Relaxed surfaces of RhPbBi (Fmmm)

Miller indices refer to the conventional cell with roughly a = 9.5 Å, b = 9.5 Å, c = 5.8 Å. A slab's termination, or an adsorbate's site, needn't be the most stable one. Unless it was free, the lattice is the bulk crystal's, which may come from another functional.

A (100) slab (12 Bi, 12 Pb and 12 Rh atoms), relaxed in r2SCAN:
36
Lattice="5.6807 0 0 -0.6451 10.1845 0 0 0 28.5994" pbc="T T F"
Bi 1.683 1.043 7.627
Bi 4.201 6.135 7.627
Pb 1.661 4.559 8.182
Pb 4.179 9.651 8.182
Rh 1.227 2.494 9.868
Rh 5.299 5.084 9.868
Rh 3.745 7.586 9.868
Rh 2.136 10.177 9.868
Pb 4.088 2.538 10.044
Pb 0.925 7.631 10.044
Bi 1.235 4.295 12.011
Bi 3.753 9.387 12.011
Bi 1.341 0.832 12.068
Bi 3.858 5.924 12.068
Pb 4.106 2.55 13.335
Pb 0.943 7.642 13.335
Rh 1.245 2.571 14.301
Rh -0.309 5.068 14.298
Rh 3.763 7.663 14.301
Rh 2.209 10.16 14.298
Pb 2.511 5.089 15.265
Pb 5.029 10.181 15.265
Bi 2.759 1.714 16.532
Bi -0.404 6.806 16.532
Bi 5.382 3.344 16.588
Bi 2.219 8.436 16.588
Pb 0.011 0.008 18.556
Pb 2.529 5.1 18.556
Rh 2.872 0.052 18.731
Rh 1.318 2.554 18.731
Rh -0.29 5.145 18.731
Rh 3.836 7.646 18.731
Pb 4.956 3.08 20.418
Pb 1.793 8.172 20.418
Bi 2.416 1.503 20.972
Bi 4.934 6.596 20.972

A (100) slab (6 Bi, 6 Pb and 6 Rh atoms), relaxed in r2SCAN with the first 6 atoms held:
18
Lattice="5.6807 0 0 -2.5178 5.0923 0 0 0 27.0375" pbc="T T F"
Pb 1.581 2.546 11.943
Rh 2.84 0 12.738
Rh -1.259 2.546 12.738
Pb 0 0 13.533
Bi 2.941 1.702 15.094
Bi 0.222 3.391 15.094
Pb 0 0 7.224
Rh 2.84 0 8.334
Rh -1.259 2.546 8.334
Pb 1.581 2.546 8.545
Bi 4.352 0.825 10.457
Bi -1.189 4.267 10.457
Pb 0 0 16.723
Rh 2.84 0 17.394
Rh -1.259 2.546 17.394
Pb 1.581 2.546 18.536
Bi 4.294 0.862 19.638
Bi -1.131 4.231 19.638

A (010) slab (12 Bi, 12 Pb and 12 Rh atoms), relaxed in r2SCAN:
36
Lattice="5.5855 0 0 -0.8482 10.1167 0 0 0 28.9369" pbc="T T F"
Pb 1.737 1.311 7.466
Bi 4.72 6.445 7.727
Pb 1.583 8.231 8.201
Bi 4.302 2.582 8.622
Rh 2.992 0.222 9.853
Rh 1.174 2.533 9.91
Rh 5.037 4.893 9.888
Rh 3.586 7.585 9.874
Bi 2.264 5.107 10.232
Bi -0.71 10.034 10.306
Pb 2.695 1.744 12.139
Pb -0.53 6.729 12.081
Pb 2.051 8.435 12.097
Pb 5.266 3.322 12.212
Bi 2.395 5.087 13.525
Bi -0.845 10.109 13.585
Rh 1.17 2.492 14.481
Rh -0.409 5.095 14.456
Rh 3.559 7.598 14.479
Rh 1.938 10.106 14.458
Bi 3.951 2.5 15.412
Bi 0.757 7.596 15.351
Pb 1.079 4.266 16.725
Pb 3.651 5.843 16.798
Pb 3.446 9.269 16.84
Pb 1.29 0.858 16.856
Bi 0.622 7.67 18.631
Bi 4.082 2.48 18.705
Rh 1.308 2.694 19.049
Rh -0.413 5.054 19.027
Rh 2.76 0.002 19.062
Rh 3.354 7.366 19.084
Bi 2.044 5.005 20.315
Pb 3.915 9.473 20.736
Bi 1.626 1.143 21.21
Pb 4.609 6.276 21.471

A (110) slab (10 Bi, 10 Pb and 10 Rh atoms), relaxed in r2SCAN:
30
Lattice="5.9946 0 0 0 6.7454 0 0 0 30.1838" pbc="T T F"
Pb 2.997 5.183 7.097
Bi 0 1.699 7.19
Rh 1.46 0.009 8.674
Rh 4.535 0.009 8.674
Pb 2.997 2.387 8.957
Bi 0 4.417 9.202
Pb 0 1.338 10.695
Bi 2.997 5.61 10.685
Rh 1.486 3.506 11.714
Rh 4.509 3.506 11.714
Bi 2.997 1.331 12.736
Pb 0 5.769 12.787
Bi 0 2.433 14.012
Pb 2.997 4.735 14.017
Rh 1.496 0.239 15.092
Rh 4.499 0.239 15.092
Pb 2.997 2.488 16.166
Bi 0 4.789 16.172
Pb 0 1.454 17.396
Bi 2.997 5.891 17.447
Rh 1.486 3.717 18.47
Rh 4.509 3.717 18.47
Bi 2.997 1.613 19.499
Pb 0 5.885 19.489
Bi 0 2.805 20.982
Pb 2.997 4.835 21.226
Rh 1.46 0.468 21.51
Rh 4.535 0.468 21.51
Bi 0 5.524 22.993
Pb 2.997 2.04 23.087

A (131) slab (10 Bi, 10 Pb and 10 Rh atoms), relaxed in r2SCAN:
30
Lattice="5.5855 0 0 0.7602 8.9921 0 0 0 26.6756" pbc="T T F"
Pb 5.444 5.729 7.432
Bi 5.462 1.494 7.632
Bi 2.436 7.644 7.741
Rh 2.658 1.197 7.838
Pb 2.732 3.985 8.302
Rh 5.247 8.194 8.802
Rh 1.274 6.002 9.943
Bi 5.65 3.427 10.344
Pb 3.029 1.177 10.419
Bi 4.003 6.373 10.571
Pb 1.184 8.693 11.044
Rh 2.827 3.888 11.305
Rh 4.393 1.766 12.767
Pb 1.323 5.875 12.898
Bi 1.515 2.242 13.331
Bi 4.071 8.117 13.344
Pb 4.263 4.484 13.778
Rh 1.192 8.593 13.909
Rh 2.759 6.47 15.371
Pb 4.402 1.666 15.632
Bi 1.582 3.986 16.105
Pb 1.797 0.189 16.257
Bi 5.521 6.932 16.331
Rh 4.312 4.357 16.733
Rh 0.339 2.165 17.874
Pb 2.853 6.374 18.373
Rh 2.167 0.169 18.838
Bi 3.149 2.715 18.935
Bi 5.709 8.864 19.043
Pb 5.727 4.63 19.243
